Relaxed surfaces of BiReO4 (Cmcm)

Miller indices refer to the conventional cell with roughly a = 3.8 Å, b = 14.9 Å, c = 5.5 Å. A slab's termination, or an adsorbate's site, needn't be the most stable one. Unless it was free, the lattice is the bulk crystal's, which may come from another functional.

A (110) slab (6 Bi, 24 O and 6 Re atoms), relaxed in r2SCAN:
36
Lattice="5.5433 0 0 0 7.7423 0 0 0 25.0002" pbc="T T F"
O 1.386 1.858 7.28
Bi 4.157 3.223 7.747
O 2.906 5.018 8.056
O 5.409 5.018 8.056
Re 4.157 6.444 8.651
O 2.775 7.7 8.736
O 5.54 7.7 8.736
Re 1.386 1.192 8.913
O 0.049 2.705 9.386
O 2.722 2.705 9.386
Bi 1.386 4.534 9.708
O 4.157 5.978 10.404
O 1.386 0.837 10.922
Bi 4.157 2.244 11.451
O 2.87 4.068 11.82
O 5.445 4.068 11.82
Re 4.157 5.564 12.27
O 0 6.793 12.5
O 2.772 6.793 12.5
Re 1.386 0.28 12.731
O 0.098 1.776 13.181
O 2.673 1.776 13.181
Bi 1.386 3.6 13.549
O 4.157 5.007 14.078
O 1.386 7.608 14.597
Bi 4.157 1.31 15.292
O 2.821 3.139 15.615
O 5.494 3.139 15.615
Re 4.157 4.652 16.087
O 0.003 5.886 16.264
O 2.769 5.886 16.264
Re 1.386 7.142 16.349
O 0.134 0.826 16.944
O 2.638 0.826 16.944
Bi 1.386 2.621 17.253
O 4.157 3.986 17.72

A (100) slab (12 Bi, 48 O and 12 Re atoms), relaxed in r2SCAN:
72
Lattice="5.5433 0 0 0 15.0025 0 0 0 24.1045" pbc="T T F"
O 0.131 2.749 7.203
O 2.641 2.749 7.203
O 2.902 12.254 7.203
O 5.413 12.254 7.203
O 4.157 6.007 7.265
O 1.386 8.995 7.265
O 0 0 7.353
O 2.772 0 7.353
Re 1.386 1.237 7.44
Bi 1.386 4.576 7.351
Bi 4.157 10.426 7.351
Re 4.157 13.766 7.44
Bi 4.157 2.814 8.947
Bi 1.386 12.189 8.947
Re 4.157 6.248 9.014
Re 1.386 8.755 9.014
O 2.816 4.653 9.065
O 5.499 4.653 9.065
O 0 7.501 9.079
O 2.772 7.501 9.079
O 0.045 10.349 9.065
O 2.727 10.349 9.065
O 1.386 1.342 9.286
O 4.157 13.66 9.286
O 4.157 6.12 10.964
O 1.386 8.883 10.964
O 0.094 2.79 11.136
O 2.678 2.79 11.136
O 2.865 12.212 11.136
O 5.45 12.212 11.136
Re 1.386 1.242 11.246
Bi 1.386 4.638 11.173
Bi 4.157 10.364 11.173
Re 4.157 13.761 11.246
O 0 0 11.26
O 2.772 0 11.26
O 0 7.501 12.844
O 2.772 7.501 12.844
Bi 4.157 2.863 12.932
Re 4.157 6.259 12.859
Re 1.386 8.743 12.859
Bi 1.386 12.14 12.932
O 2.865 4.711 12.969
O 5.45 4.711 12.969
O 0.094 10.291 12.969
O 2.678 10.291 12.969
O 1.386 1.381 13.14
O 4.157 13.621 13.14
O 4.157 6.159 14.819
O 1.386 8.844 14.819
O 0 0 15.025
O 2.772 0 15.025
O 0.045 2.848 15.04
O 2.727 2.848 15.04
O 2.816 12.154 15.04
O 5.499 12.154 15.04
Re 1.386 1.254 15.091
Re 4.157 13.749 15.091
Bi 1.386 4.688 15.157
Bi 4.157 10.315 15.157
Re 4.157 6.265 16.664
Re 1.386 8.738 16.664
O 1.386 1.494 16.84
Bi 4.157 2.925 16.753
O 0 7.501 16.751
O 2.772 7.501 16.751
Bi 1.386 12.077 16.753
O 4.157 13.508 16.84
O 2.902 4.753 16.901
O 5.413 4.753 16.901
O 0.131 10.25 16.901
O 2.641 10.25 16.901

A (111) slab (16 Bi, 64 O and 16 Re atoms), relaxed in r2SCAN:
96
Lattice="7.7423 0 0 -1.8984 13.3454 0 0 0 26.8629" pbc="T T F"
O -1.083 12.47 6.792
O 6.21 1.841 7.944
O 5.062 8.484 8.015
O 1.832 6.672 8.146
O 2.801 0.147 8.238
O 4.244 3.74 8.193
O 3.091 10.383 8.312
Re -0.687 12.329 8.432
Bi 2.472 2.349 8.622
Bi 1.411 9.042 8.652
O 5.777 10.998 8.821
O 7.017 4.267 8.868
Re 0.466 5.64 8.94
Bi 3.788 5.895 9.042
O 0.73 11.218 9.047
Bi 2.686 12.541 9.053
Re 5.712 2.926 9.18
O 2.041 4.522 9.256
Re 4.652 9.596 9.274
O 0.575 0.009 9.819
O 4.234 1.734 9.771
O -0.524 6.871 9.778
O 3.167 8.305 9.808
O 6.823 2.133 10.5
O 5.775 8.9 10.562
O 5.124 4.174 10.716
O 1.824 2.178 10.828
O 0.84 8.971 10.838
O 3.984 10.757 10.83
O 3.204 5.916 11.23
O 2.107 12.534 11.183
Re 0.232 1.054 11.467
Re -0.742 7.828 11.465
Bi 1.308 4.667 11.6
Bi 0.217 11.17 11.919
Bi 3.588 1.45 12.008
O 5.809 6.525 12.046
Bi 2.632 8.17 12.011
O 4.839 13.121 11.99
O 0.849 6.841 12.291
O 1.774 0.116 12.39
Re 4.717 5.053 12.356
Re 3.598 11.755 12.381
O 3.256 3.685 12.712
O 2.092 10.469 12.807
O 0.024 2.132 12.989
O -0.792 9.032 13.001
O 5.933 4.141 13.387
O 4.805 10.803 13.476
O 3.788 5.911 13.862
O 2.973 12.812 13.874
O 0.904 4.474 14.056
O -0.26 11.258 14.151
O 3.121 1.482 14.473
Re 7.14 3.188 14.482
Re 6.021 9.89 14.507
O 2.148 8.102 14.572
O 4.929 8.418 14.817
Bi 1.307 0.148 14.855
O 5.9 1.823 14.873
Bi 2.779 3.773 14.944
Bi 0.365 6.773 14.852
Bi 1.688 10.276 15.263
Re 4.663 0.544 15.396
Re 3.738 7.116 15.398
O -0.207 9.027 15.633
O 0.889 2.409 15.68
O 6.754 4.187 16.033
O 2.157 5.973 16.025
O 1.172 12.766 16.035
O 5.614 10.769 16.147
O 4.963 6.044 16.301
O 3.916 12.81 16.363
O 4.319 1.589 17.044
O -0.17 6.638 17.055
O 3.521 8.073 17.085
O -1.237 13.21 17.092
Re 6.086 5.347 17.588
O 0.955 10.421 17.607
Re 5.026 12.018 17.683
Bi 0.31 2.403 17.81
O 2.266 3.726 17.815
Bi -0.791 9.049 17.821
Re 2.53 9.304 17.923
O 4.962 3.946 18.042
O 3.722 10.676 17.995
Bi 1.585 5.902 18.211
Bi 0.524 12.595 18.241
Re 3.684 2.615 18.43
O 2.093 1.451 18.625
O -0.095 4.56 18.551
O 1.164 8.272 18.717
O -1.248 11.204 18.67
O 5.676 6.459 18.848
O 4.529 13.102 18.919
O 4.079 2.473 20.071

A (021) slab (12 Bi, 48 O and 12 Re atoms), relaxed in r2SCAN with the first 28 atoms held:
72
Lattice="7.6676 0 0 -1.9169 9.3272 0 0 0 27.9627" pbc="T T F"
O 1.917 2.072 11.718
O 5.751 2.072 11.718
Bi 0 9.14 11.786
Bi 3.834 9.14 11.786
O 1.917 6.033 12.359
O 5.751 6.033 12.359
Bi 0 2.926 12.932
Bi 3.834 2.926 12.932
O 0 0.667 13.001
O 3.834 0.667 13.001
O 1.917 3.836 14.105
O 5.751 3.836 14.105
Re 1.917 5.858 14.212
Re 5.751 5.858 14.212
O 0 5.779 14.27
O 3.834 5.779 14.27
O 1.917 7.68 14.588
O 5.751 7.68 14.588
O 1.917 0.253 14.907
O 5.751 0.253 14.907
Re 0 0.175 14.965
Re 3.834 0.175 14.965
O 0 2.197 15.072
O 3.834 2.197 15.072
Bi 1.917 3.107 16.245
Bi 5.751 3.107 16.245
O 1.917 5.366 16.176
O 5.751 5.366 16.176
O 0.011 8.101 7.488
Bi 0.047 6.027 7.893
O 5.838 2.502 7.976
O 1.814 2.658 7.965
O 5.686 6.673 8.539
Bi 5.831 8.908 8.495
Bi 1.797 9.025 8.531
O 2.022 6.769 8.553
O 1.848 0.535 9.567
O 5.815 0.494 9.706
Re 5.773 2.548 9.693
Re 1.912 2.625 9.686
O 3.821 2.293 9.824
O 0.006 2.609 9.934
O 5.62 4.337 10.114
O 2.067 4.389 10.133
O 0.015 6.17 10.117
Re 2.017 6.24 10.492
Re 5.673 6.192 10.494
O 3.847 6.366 10.558
O 5.838 8.199 10.604
O 1.841 8.265 10.62
O 3.83 0.046 16.834
O 0.003 0.036 16.86
Bi 3.812 6.257 17.439
O 0.018 3.944 17.476
O 3.816 3.939 17.477
Bi 0.025 6.262 17.455
O 5.744 7.077 18.446
O 1.929 7.167 18.529
Re 1.917 9.064 18.583
O 0.02 8.987 18.739
O 3.813 9.034 18.741
Re 5.756 9.083 18.791
O 3.788 1.528 19.149
O 0.05 1.561 19.189
O 5.744 3.348 19.439
Re 0.01 3.39 19.351
Re 3.824 3.377 19.354
O 1.927 3.483 19.465
O -0.159 5.404 19.504
O 3.988 5.398 19.483
Bi 5.735 6.231 20.5
O 5.738 8.435 20.542

A (041) slab (16 Bi, 64 O and 16 Re atoms), relaxed in r2SCAN:
96
Lattice="7.6676 0 0 -1.9169 13.3859 0 0 0 26.9455" pbc="T T F"
O -1.889 13.238 7.195
O 0.152 6.01 7.933
O 5.669 9.548 7.888
O 3.675 6.125 7.99
O 1.974 9.346 8.269
O 5.735 4.483 8.5
Bi 5.726 7.537 8.476
O -0.071 2.448 8.592
O 1.931 4.252 8.605
Re 0.001 0.586 8.749
Re 0.005 4.357 8.683
Re 3.828 4.394 8.709
Bi 3.839 10.644 8.717
O 3.913 2.542 8.758
Bi 0.015 10.627 8.776
O 5.694 0.522 8.876
O 1.971 0.65 8.888
Re 3.834 0.663 9.074
Bi 1.969 7.441 9.154
O 5.811 12.042 9.521
O 1.843 12.053 9.547
O 4.058 8.334 9.722
O -0.229 8.407 9.677
O -0.027 4.576 10.464
O 3.853 4.715 10.472
O -0.013 0.804 10.926
O 3.848 0.694 10.99
O 0.025 10.61 11.01
O 3.819 10.617 10.962
O 1.923 8.641 11.319
Re -0.034 8.682 11.675
Re 3.868 8.706 11.703
Bi 5.749 12.079 11.703
O 5.751 8.824 11.795
Bi 1.913 11.888 11.756
Bi 5.788 1.936 11.872
Bi 1.887 1.953 11.901
O -0.032 6.876 12.007
O 3.86 6.907 12.1
Re -0.004 5.033 12.309
Re 3.834 5.063 12.342
O 1.913 4.994 12.364
O 5.75 4.981 12.406
O 0.008 13.178 12.604
O 3.83 13.195 12.634
O 0.002 3.075 12.793
O 3.829 3.115 12.794
O 0.174 9.143 13.463
O 3.66 9.221 13.483
O 1.921 1.864 14.152
O 5.749 1.903 14.153
O 0.003 5.169 14.311
O 3.826 5.187 14.342
O -1.917 13.384 14.54
Re 0 13.301 14.604
Re 3.838 13.331 14.637
O 1.921 13.37 14.581
O -0.026 11.457 14.846
O 3.866 11.488 14.939
Bi 3.864 3.026 15.044
Bi -0.037 3.042 15.074
Bi 5.752 6.285 15.242
Bi 1.921 6.476 15.19
O 5.751 9.541 15.151
Re -0.035 9.659 15.242
Re 3.868 9.683 15.27
O 1.911 9.723 15.626
O 3.809 7.755 15.936
O 5.764 4.175 16.02
O 1.902 4.285 15.955
O 0.014 7.748 15.983
O 1.898 0.264 16.473
O 5.778 0.403 16.482
O -0.224 10.031 17.224
O 4.063 9.958 17.269
O 1.99 6.311 17.399
O 5.69 6.322 17.424
Bi 1.864 10.923 17.792
Re 1.917 4.316 17.871
O 3.78 4.329 18.058
O 0.057 4.457 18.069
Re 1.923 0.585 18.237
O 1.838 2.436 18.188
Re 5.749 4.393 18.197
Bi -0.005 7.72 18.228
Bi 3.819 7.738 18.169
Re 5.745 0.621 18.263
O 3.82 0.727 18.341
O 0.016 0.495 18.445
O 5.822 2.531 18.353
Bi 5.776 10.827 18.469
O 1.86 9.018 18.677
O 0.159 12.24 18.956
O 3.682 12.354 19.013
O 5.832 8.817 19.057
O 5.723 5.127 19.751

A (102) slab (20 Bi, 80 O and 20 Re atoms), relaxed in r2SCAN:
120
Lattice="9.4615 0 0 0 15.0025 0 0 0 26.7146" pbc="T T F"
O 3.17 2.997 7.731
O 7.901 12.005 7.731
O 6.445 7.214 8.127
O 1.715 7.788 8.127
O 6.617 4.589 8.341
O 1.887 10.413 8.341
O 8.91 6.014 8.443
O 4.179 8.988 8.443
Bi 4.441 4.897 8.599
Bi 9.172 10.106 8.599
Re 3.583 1.655 8.842
Re 8.314 13.348 8.842
O 1.986 0.96 9.239
Re 7.388 6.253 9.204
Re 2.657 8.749 9.204
O 6.716 14.042 9.239
O 4.965 2.911 9.414
O 0.234 12.091 9.414
Bi 7.264 2.819 9.546
Bi 2.533 12.184 9.546
O 0.056 2.685 9.635
O 4.787 12.318 9.635
O 4.472 0.278 9.705
O 9.203 14.724 9.705
O 5.501 5.958 10.338
O 0.77 9.045 10.338
O 3.172 7.493 10.427
O 7.903 7.51 10.427
O 7.933 4.699 10.524
O 3.202 10.303 10.524
Re 0.678 1.089 10.65
Bi 0.821 4.504 10.552
O 3.283 4.643 10.596
O 8.014 10.36 10.596
Bi 5.552 10.498 10.552
Re 5.409 13.913 10.65
O 1.649 2.661 11.605
Re 4.016 6.231 11.646
Re 8.747 8.772 11.646
O 6.38 12.342 11.605
O 6.311 0.109 11.743
Bi 3.94 2.755 11.67
O 6.552 2.822 11.74
O 1.821 12.181 11.74
Bi 8.67 12.248 11.67
O 1.58 14.894 11.743
O 8.728 1.298 11.882
O 3.998 13.704 11.882
O 0.149 7.47 12.624
O 4.88 7.532 12.624
O 0.223 4.621 12.722
O 4.821 4.73 12.706
O 2.5 6.153 12.73
O 7.231 8.85 12.73
O 0.09 10.273 12.706
O 4.954 10.382 12.722
Bi 7.125 4.724 12.755
Bi 2.394 10.278 12.755
Re 7.146 1.294 12.927
Re 2.416 13.709 12.927
Re 0.902 6.208 13.788
Re 5.633 8.795 13.788
O 5.548 1.349 13.985
Bi 0.924 2.777 13.959
O 3.228 2.771 14.009
O 7.826 2.881 13.993
O 3.095 12.122 13.993
Bi 5.654 12.225 13.959
O 7.959 12.231 14.009
O 0.818 13.654 13.985
O 7.9 0.031 14.09
O 3.169 14.972 14.09
O 8.782 6.203 14.833
O 4.051 8.8 14.833
O 1.497 4.68 14.974
Bi 4.109 4.747 15.044
O 1.738 7.393 14.972
O 6.469 7.61 14.972
O 6.228 10.323 14.974
Bi 8.84 10.256 15.044
Re 4.032 1.271 15.069
O 6.4 4.841 15.109
O 1.669 10.162 15.109
Re 8.763 13.732 15.069
O 4.765 2.859 16.119
Re 7.371 6.412 16.065
Re 2.64 8.59 16.065
O 0.035 12.144 16.119
O 0.116 2.802 16.191
Bi 7.228 2.997 16.162
Bi 2.497 12.006 16.162
O 4.847 12.2 16.191
O 4.877 0.008 16.288
O 0.146 14.994 16.288
O 2.548 1.543 16.377
O 7.279 13.459 16.377
O 3.577 7.223 17.009
O 8.308 7.779 17.009
O 7.992 4.816 17.08
O 3.262 10.186 17.08
Bi 0.785 4.682 17.169
Bi 5.516 10.32 17.169
O 3.084 4.59 17.3
O 7.815 10.412 17.3
Re 0.661 1.248 17.51
O 6.063 6.541 17.476
O 1.333 8.461 17.476
Re 5.392 13.755 17.51
Re 4.466 5.847 17.873
Re 9.197 9.156 17.873
Bi 3.608 2.604 18.116
Bi 8.338 12.398 18.116
O 8.6 1.487 18.271
O 3.87 13.515 18.271
O 1.432 2.912 18.374
O 6.162 12.09 18.374
O 1.604 0.287 18.587
O 6.334 14.715 18.587
O 4.879 4.504 18.983
O 0.148 10.498 18.983
